Relaxed structures from a DFT study of these cases:
- bis(ethylbenzene)molybdenum adsorbed on a full inhibitor layer of aniline (bound by aniline → C6H6N* + ½ H2; 4.5 per nm²) on bare TiN(100)
- the reaction Mo(PhEt)2 → C16H19Mo* + H* (by C-H scission, on the surface's metal atoms; Mo(PhEt)2 = bis(ethylbenzene)molybdenum) at a full inhibitor layer of aniline (bound by aniline → C6H6N* + ½ H2; 4.5 per nm²) on bare TiN(100)
- the reaction Mo(PhEt)2 → Mo(PhEt)* + PhEt* (Mo(PhEt)2 = bis(ethylbenzene)molybdenum) at a full inhibitor layer of aniline (bound by aniline → C6H6N* + ½ H2; 4.5 per nm²) on bare TiN(100)
- the reaction [C6H6N]* + Mo(PhEt)2 → [C6H6N]Mo(PhEt)* + PhEt (Mo(PhEt)2 = bis(ethylbenzene)molybdenum) at a full inhibitor layer of aniline (bound by aniline → C6H6N* + ½ H2; 4.5 per nm²) on bare TiN(100)
- bis(ethylbenzene)molybdenum adsorbed on a full inhibitor layer of aniline (bound by aniline → C6H6N* + ½ H2; 4.5 per nm²), less one molecule per cell, on bare TiN(100)
- the reaction Mo(PhEt)2 → C16H19Mo* + H* (by C-H scission, on the surface's metal atoms; Mo(PhEt)2 = bis(ethylbenzene)molybdenum) at a full inhibitor layer of aniline (bound by aniline → C6H6N* + ½ H2; 4.5 per nm²), less one molecule per cell, on bare TiN(100)
- the reaction Mo(PhEt)2 → Mo(PhEt)* + PhEt* (Mo(PhEt)2 = bis(ethylbenzene)molybdenum) at a full inhibitor layer of aniline (bound by aniline → C6H6N* + ½ H2; 4.5 per nm²), less one molecule per cell, on bare TiN(100)
- the reaction [C6H6N]* + Mo(PhEt)2 → [C6H6N]Mo(PhEt)* + PhEt (Mo(PhEt)2 = bis(ethylbenzene)molybdenum) at a full inhibitor layer of aniline (bound by aniline → C6H6N* + ½ H2; 4.5 per nm²), less one molecule per cell, on bare TiN(100)

They can include metastable forms and reference structures, such as a clean host or a free molecule. Learned potentials proposed many of the starting structures, and made any amorphous part.

A slab (C58H62MoN87Ti80), relaxed in r2SCAN+rVV10 with the first 80 atoms held:
288
Lattice="13.3585 0 0 0 13.3585 0 0 0 32.5" pbc="T T F"
N 0 0 6
N 6.679 0 6
Ti 4.676 0.668 6
Ti 11.355 0.668 6
N 2.672 1.336 6
N 9.351 1.336 6
Ti 0.668 2.004 6
Ti 7.347 2.004 6
N 5.343 2.672 6
N 12.023 2.672 6
Ti 3.34 3.34 6
Ti 10.019 3.34 6
N 1.336 4.008 6
N 8.015 4.008 6
Ti 6.011 4.676 6
Ti 12.691 4.676 6
N 4.008 5.343 6
N 10.687 5.343 6
Ti 2.004 6.011 6
Ti 8.683 6.011 6
N 0 6.679 6
N 6.679 6.679 6
Ti 4.676 7.347 6
Ti 11.355 7.347 6
N 2.672 8.015 6
N 9.351 8.015 6
Ti 0.668 8.683 6
Ti 7.347 8.683 6
N 5.343 9.351 6
N 12.023 9.351 6
Ti 3.34 10.019 6
Ti 10.019 10.019 6
N 1.336 10.687 6
N 8.015 10.687 6
Ti 6.011 11.355 6
Ti 12.691 11.355 6
N 4.008 12.023 6
N 10.687 12.023 6
Ti 2.004 12.691 6
Ti 8.683 12.691 6
Ti 0 0 8.112
Ti 6.679 0 8.112
N 4.676 0.668 8.112
N 11.355 0.668 8.112
Ti 2.672 1.336 8.112
Ti 9.351 1.336 8.112
N 0.668 2.004 8.112
N 7.347 2.004 8.112
Ti 5.343 2.672 8.112
Ti 12.023 2.672 8.112
N 3.34 3.34 8.112
N 10.019 3.34 8.112
Ti 1.336 4.008 8.112
Ti 8.015 4.008 8.112
N 6.011 4.676 8.112
N 12.691 4.676 8.112
Ti 4.008 5.343 8.112
Ti 10.687 5.343 8.112
N 2.004 6.011 8.112
N 8.683 6.011 8.112
Ti 0 6.679 8.112
Ti 6.679 6.679 8.112
N 4.676 7.347 8.112
N 11.355 7.347 8.112
Ti 2.672 8.015 8.112
Ti 9.351 8.015 8.112
N 0.668 8.683 8.112
N 7.347 8.683 8.112
Ti 5.343 9.351 8.112
Ti 12.023 9.351 8.112
N 3.34 10.019 8.112
N 10.019 10.019 8.112
Ti 1.336 10.687 8.112
Ti 8.015 10.687 8.112
N 6.011 11.355 8.112
N 12.691 11.355 8.112
Ti 4.008 12.023 8.112
Ti 10.687 12.023 8.112
N 2.004 12.691 8.112
N 8.683 12.691 8.112
N 13.357 0.005 10.242
Ti 4.696 0.651 10.229
Ti 11.372 0.669 10.233
N 2.676 1.332 10.243
N 9.356 1.33 10.242
Ti 0.67 2.022 10.218
Ti 7.349 1.995 10.223
N 5.34 2.675 10.24
N 12.014 2.677 10.25
Ti 3.322 3.345 10.23
N 1.34 4.01 10.249
Ti 6.061 4.68 10.23
Ti 12.711 4.666 10.237
N 4.013 5.343 10.244
Ti 1.965 6.01 10.218
Ti 8.638 6.004 10.237
N 13.354 6.681 10.248
Ti 4.713 7.333 10.226
Ti 11.375 7.324 10.221
N 2.682 8.009 10.235
N 9.355 8.008 10.248
Ti 0.674 8.688 10.224
Ti 7.346 8.69 10.227
N 5.337 9.36 10.24
N 12.015 9.35 10.241
Ti 3.312 10.033 10.22
Ti 9.989 10.033 10.214
Ti 12.73 11.347 10.223
Ti 6.05 11.364 10.223
N 4.01 12.022 10.242
N 10.689 12.023 10.243
Ti 1.978 12.686 10.235
Ti 8.642 12.675 10.221
N 6.676 0.001 10.256
Ti 9.993 3.364 10.255
N 8.019 3.999 10.267
N 10.679 5.343 10.255
N 6.679 6.685 10.26
N 1.339 10.684 10.254
N 8.015 10.682 10.259
Ti 9.358 1.333 12.223
Ti 5.34 2.651 12.225
Ti 4.021 5.344 12.229
Ti 2.664 8.012 12.217
Ti 9.353 8.032 12.238
Ti 5.344 9.354 12.224
Ti 12.034 9.354 12.227
Ti 4.001 12.033 12.233
Ti 10.688 12.011 12.228
N 11.34 0.653 12.347
Ti 2.647 1.364 12.265
N 0.664 2 12.267
N 7.353 1.982 12.284
Ti 12.053 2.652 12.288
N 3.361 3.346 12.346
N 5.997 4.665 12.336
N 12.681 4.667 12.327
Ti 10.665 5.351 12.272
N 2.016 6.033 12.344
N 8.686 6.017 12.344
N 11.334 7.357 12.306
N 0.672 8.687 12.313
N 7.342 8.698 12.305
N 3.355 10.01 12.348
N 10.043 10.017 12.336
N 5.993 11.353 12.337
N 12.678 11.354 12.348
N 2.012 12.689 12.332
N 8.701 12.686 12.346
Ti 13.353 13.34 12.292
N 4.662 0.669 12.358
N 10.015 3.333 12.403
Ti 1.391 4.057 12.416
Ti 13.324 6.658 12.448
N 4.67 7.352 12.358
Ti 8.006 3.975 12.542
Ti 6.669 6.708 12.532
Ti 1.363 10.669 12.496
Ti 8.044 10.686 12.546
Ti 6.658 13.352 12.531
N 13.144 6.739 14.427
N 6.758 0.114 14.495
N 7.674 3.858 14.52
N 1.387 4.19 14.53
N 6.762 6.754 14.504
N 8.043 10.458 14.501
N 1.319 10.728 14.488
H 2.833 1.978 14.586
H 2.421 8.306 14.624
H 5.015 8.818 14.561
H 4.273 12.438 14.587
H 6.746 4.238 14.692
H 0.711 4.952 14.7
H 11.024 5.083 14.654
H 0.838 11.58 14.733
H 10.087 12.221 14.663
H 7.649 0.516 14.783
H 4.678 3.466 14.834
H 7.472 6.08 14.786
H 0.512 7.365 14.771
H 7.315 9.796 14.764
C 1.794 1.828 14.892
H 10.023 2.7 14.861
C 0.872 2.954 14.935
C 13.27 0.28 14.991
C 1.282 0.53 15.01
C 12.364 1.379 15
C 12.811 2.669 14.974
H 1.988 13.068 15.031
H 11.306 1.164 15.053
H 12.125 3.504 15.079
C 10.947 6.024 15.206
C 12.015 6.936 15.191
H 12.861 12.648 15.16
C 5.365 8.47 15.532
C 6.243 7.374 15.611
C 1.983 8.666 15.554
C 1.448 9.96 15.605
C 8.684 10.885 15.632
C 9.763 11.79 15.612
C 4.752 12.587 15.553
C 6.055 13.116 15.611
C 8.165 3.34 15.698
H 3.996 5.749 15.674
C 9.44 2.755 15.775
C 4.349 3.599 15.861
C 11.91 8.076 16.007
H 12.705 8.808 15.983
H 9.105 5.451 16.118
C 9.872 6.211 16.07
H 4.415 1.484 16.347
C 3.947 4.887 16.33
Mo 2.287 3.493 16.511
H 2.298 6.813 16.537
H 4.208 9.928 16.569
H 3.031 11.915 16.633
C 4.199 2.472 16.722
C 1.962 7.832 16.656
C 4.875 9.087 16.673
C 4.035 12.313 16.708
H 11.214 12.882 16.749
C 10.384 12.185 16.789
C 7.438 3.46 16.902
H 6.448 3.894 16.875
C 6.565 6.917 16.908
C 9.811 7.32 16.902
C 10.833 8.262 16.85
H 7.417 9.737 16.936
C 1.004 10.416 16.87
C 8.256 10.422 16.895
C 6.613 13.308 16.894
H 7.624 0.339 16.968
H 10.979 1.975 17.043
C 9.972 2.368 16.999
H 0.254 3.269 17.046
H 7.204 6.048 17.007
H 0.6 11.422 16.95
H 13.119 5.706 17.218
H 10.791 9.15 17.469
H 8.976 7.458 17.576
C 3.476 5.035 17.665
C 1.487 8.279 17.882
C 5.225 8.636 17.938
H 0.632 1.217 17.989
C 3.712 2.621 18.049
C 0.053 3.73 18.027
H 3.201 6.008 18.046
C 6.069 7.533 18.042
C 1.036 9.594 17.983
C 9.944 11.718 18.023
C 4.599 12.52 17.962
C 5.9 13.015 18.039
C 7.971 3.054 18.112
C 13.034 5.07 18.091
C 8.865 10.836 18.06
C 9.251 2.511 18.177
C 3.313 3.9 18.51
H 3.577 1.747 18.671
H 1.466 7.616 18.738
H 11.638 0.639 18.77
H 4.835 9.131 18.819
H 0.672 9.973 18.932
H 10.425 12.041 18.937
H 4.035 12.29 18.858
C 0.29 1.417 19.011
H 7.378 3.171 19.012
H 6.344 7.143 19.016
H 8.496 10.465 19.01
H 6.367 13.176 19.004
H 9.687 2.219 19.125
C 13.262 2.868 19.117
H 12.832 12.777 19.223
C 12.525 5.581 19.277
H 12.226 6.622 19.329
C 12.523 0.454 19.38
H 1.157 1.222 19.653
C 2.831 4.11 19.914
H 2.005 4.828 19.917
H 2.435 3.173 20.311
C 12.738 3.4 20.295
H 12.227 0.558 20.426
C 12.377 4.741 20.376
H 4.349 5.571 20.442
H 4.79 3.908 20.832
C 3.961 4.619 20.811
H 12.613 2.761 21.163
H 11.97 5.13 21.302
H 3.613 4.768 21.835

A slab (C50H52MoN87Ti80), relaxed in r2SCAN+rVV10 with the first 80 atoms held:
270
Lattice="13.3585 0 0 0 13.3585 0 0 0 32.5" pbc="T T F"
N 0 0 6
N 6.679 0 6
Ti 4.676 0.668 6
Ti 11.355 0.668 6
N 2.672 1.336 6
N 9.351 1.336 6
Ti 0.668 2.004 6
Ti 7.347 2.004 6
N 5.343 2.672 6
N 12.023 2.672 6
Ti 3.34 3.34 6
Ti 10.019 3.34 6
N 1.336 4.008 6
N 8.015 4.008 6
Ti 6.011 4.676 6
Ti 12.691 4.676 6
N 4.008 5.343 6
N 10.687 5.343 6
Ti 2.004 6.011 6
Ti 8.683 6.011 6
N 0 6.679 6
N 6.679 6.679 6
Ti 4.676 7.347 6
Ti 11.355 7.347 6
N 2.672 8.015 6
N 9.351 8.015 6
Ti 0.668 8.683 6
Ti 7.347 8.683 6
N 5.343 9.351 6
N 12.023 9.351 6
Ti 3.34 10.019 6
Ti 10.019 10.019 6
N 1.336 10.687 6
N 8.015 10.687 6
Ti 6.011 11.355 6
Ti 12.691 11.355 6
N 4.008 12.023 6
N 10.687 12.023 6
Ti 2.004 12.691 6
Ti 8.683 12.691 6
Ti 0 0 8.112
Ti 6.679 0 8.112
N 4.676 0.668 8.112
N 11.355 0.668 8.112
Ti 2.672 1.336 8.112
Ti 9.351 1.336 8.112
N 0.668 2.004 8.112
N 7.347 2.004 8.112
Ti 5.343 2.672 8.112
Ti 12.023 2.672 8.112
N 3.34 3.34 8.112
N 10.019 3.34 8.112
Ti 1.336 4.008 8.112
Ti 8.015 4.008 8.112
N 6.011 4.676 8.112
N 12.691 4.676 8.112
Ti 4.008 5.343 8.112
Ti 10.687 5.343 8.112
N 2.004 6.011 8.112
N 8.683 6.011 8.112
Ti 0 6.679 8.112
Ti 6.679 6.679 8.112
N 4.676 7.347 8.112
N 11.355 7.347 8.112
Ti 2.672 8.015 8.112
Ti 9.351 8.015 8.112
N 0.668 8.683 8.112
N 7.347 8.683 8.112
Ti 5.343 9.351 8.112
Ti 12.023 9.351 8.112
N 3.34 10.019 8.112
N 10.019 10.019 8.112
Ti 1.336 10.687 8.112
Ti 8.015 10.687 8.112
N 6.011 11.355 8.112
N 12.691 11.355 8.112
Ti 4.008 12.023 8.112
Ti 10.687 12.023 8.112
N 2.004 12.691 8.112
N 8.683 12.691 8.112
N 13.356 0.004 10.238
Ti 4.694 0.647 10.233
Ti 11.374 0.666 10.233
N 2.677 1.332 10.249
N 9.356 1.331 10.24
Ti 0.672 2.017 10.214
Ti 7.346 1.995 10.221
N 5.339 2.675 10.242
N 12.015 2.679 10.247
Ti 3.323 3.342 10.228
Ti 9.992 3.362 10.247
N 1.342 4.01 10.241
Ti 6.062 4.684 10.232
Ti 12.715 4.674 10.235
N 4.014 5.343 10.245
N 10.682 5.344 10.247
Ti 1.964 6.014 10.216
Ti 8.639 6.006 10.233
Ti 4.713 7.334 10.223
Ti 11.38 7.327 10.225
N 2.684 8.01 10.239
N 9.356 8.01 10.248
Ti 0.673 8.679 10.216
Ti 7.343 8.687 10.235
N 5.335 9.361 10.244
N 12.015 9.352 10.239
Ti 3.307 10.037 10.232
Ti 9.987 10.035 10.213
Ti 12.734 11.347 10.223
Ti 6.048 11.363 10.224
N 4.008 12.02 10.248
N 10.688 12.023 10.246
Ti 1.977 12.69 10.237
Ti 8.639 12.679 10.223
N 6.674 0.001 10.256
N 8.019 4 10.265
N 6.68 6.686 10.262
N 13.355 6.681 10.252
N 1.339 10.682 10.257
N 8.014 10.682 10.26
Ti 9.354 1.336 12.218
Ti 5.34 2.655 12.224
Ti 4.023 5.341 12.231
Ti 10.678 5.353 12.249
Ti 2.67 8.007 12.219
Ti 9.352 8.03 12.234
Ti 12.031 9.348 12.222
Ti 5.344 9.351 12.231
Ti 3.996 12.027 12.244
Ti 10.691 12.015 12.237
N 11.333 0.658 12.338
Ti 2.644 1.365 12.282
N 0.66 2.006 12.255
N 7.35 1.985 12.278
Ti 12.045 2.656 12.278
N 3.363 3.343 12.347
N 6 4.666 12.343
N 12.682 4.68 12.332
N 2.023 6.035 12.333
N 8.693 6.015 12.337
N 11.341 7.355 12.342
N 0.673 8.667 12.283
N 7.345 8.691 12.319
N 10.051 10.018 12.315
N 5.994 11.351 12.343
N 12.676 11.352 12.34
N 2.014 12.682 12.324
N 8.692 12.697 12.346
Ti 13.352 13.341 12.309
N 4.661 0.67 12.364
N 10.02 3.336 12.395
Ti 1.387 4.055 12.384
N 4.669 7.355 12.359
N 3.341 10.014 12.387
Ti 6.649 0.003 12.547
Ti 8.016 3.98 12.521
Ti 6.668 6.702 12.54
Ti 13.323 6.682 12.494
Ti 1.351 10.653 12.52
Ti 8.046 10.703 12.527
N 6.728 0.098 14.514
N 7.688 3.833 14.51
N 1.424 4.148 14.464
H 11.006 5.346 14.484
N 6.744 6.703 14.515
N 13.31 6.78 14.494
N 8.224 10.469 14.465
N 1.044 10.6 14.48
H 0.742 4.902 14.638
H 5.512 9.103 14.578
H 0.188 11.125 14.611
H 9.823 12.63 14.643
H 4.1 12.916 14.64
H 6.723 4.116 14.664
H 7.677 0.335 14.799
C 13.241 0.27 14.793
H 7.313 5.901 14.786
H 0.764 7.284 14.848
H 7.611 9.715 14.767
C 1.264 0.467 14.899
C 12.376 1.394 14.939
C 1.815 1.743 14.86
H 2.899 1.898 14.857
H 10.098 2.813 14.868
C 0.922 2.905 14.891
H 3.021 8.844 14.946
H 1.904 12.955 14.947
H 11.314 1.209 15.013
C 12.857 2.668 15.023
H 12.806 12.655 14.967
H 12.207 3.52 15.202
C 11.158 5.995 15.349
C 12.364 6.706 15.492
C 5.848 8.723 15.543
C 9.072 10.786 15.489
C 9.894 11.933 15.478
C 6.447 7.454 15.623
C 4.619 12.878 15.597
C 5.997 13.173 15.638
C 8.183 3.293 15.678
H 4.789 4.023 15.656
C 1.42 10.082 15.693
C 9.486 2.778 15.762
C 2.456 9.144 15.826
H 3.419 6.08 16.012
H 9.286 5.427 16.203
C 10.199 5.986 16.352
Mo 2.06 3.555 16.502
C 4.131 4.087 16.515
H 5.259 10.514 16.543
H 8.535 9.051 16.646
C 9.126 9.959 16.633
C 10.665 12.255 16.591
H 11.251 13.163 16.593
C 3.361 5.271 16.73
C 12.584 7.339 16.732
C 5.69 9.529 16.659
H 2.856 12.353 16.707
H 6.418 3.71 16.841
H 13.296 11.203 16.787
C 3.91 12.599 16.759
C 7.423 3.315 16.865
C 6.773 6.992 16.919
H 0.156 7.872 16.882
C 0.758 10.498 16.87
C 6.618 13.175 16.907
H 7.679 0.04 16.966
H 11.032 2.019 17.036
C 10.004 2.355 16.981
H 7.196 5.998 17.027
C 2.804 8.648 17.075
H 4.482 2.033 17.192
H 3.613 7.936 17.159
C 3.951 2.958 17.386
C 10.424 6.645 17.553
C 11.637 7.304 17.738
C 9.898 10.292 17.726
C 10.668 11.453 17.723
C 2.389 5.316 17.773
H 1.733 6.173 17.867
C 6.06 9.073 17.917
C 6.576 7.784 18.037
C 4.54 12.61 17.998
C 9.244 2.39 18.142
C 7.941 2.872 18.068
C 1.123 10.008 18.11
C 5.902 12.902 18.057
C 2.149 9.074 18.226
H 9.671 6.631 18.331
C 3.016 3.029 18.462
C 2.175 4.171 18.612
H 9.897 9.639 18.591
H 11.263 11.728 18.586
H 11.848 7.811 18.673
H 5.931 9.709 18.783
H 3.979 12.38 18.895
H 7.316 2.908 18.954
H 6.843 7.394 19.013
H 0.593 10.351 18.992
H 6.416 12.913 19.012
H 2.822 2.142 19.054
H 9.663 2.057 19.083
H 2.441 8.684 19.194
H 0.254 4.788 19.289
C 1.111 4.222 19.669
H 0.757 3.207 19.876
H 1.961 5.887 20.769
C 1.623 4.866 20.959
H 2.467 4.306 21.364
H 0.84 4.903 21.718
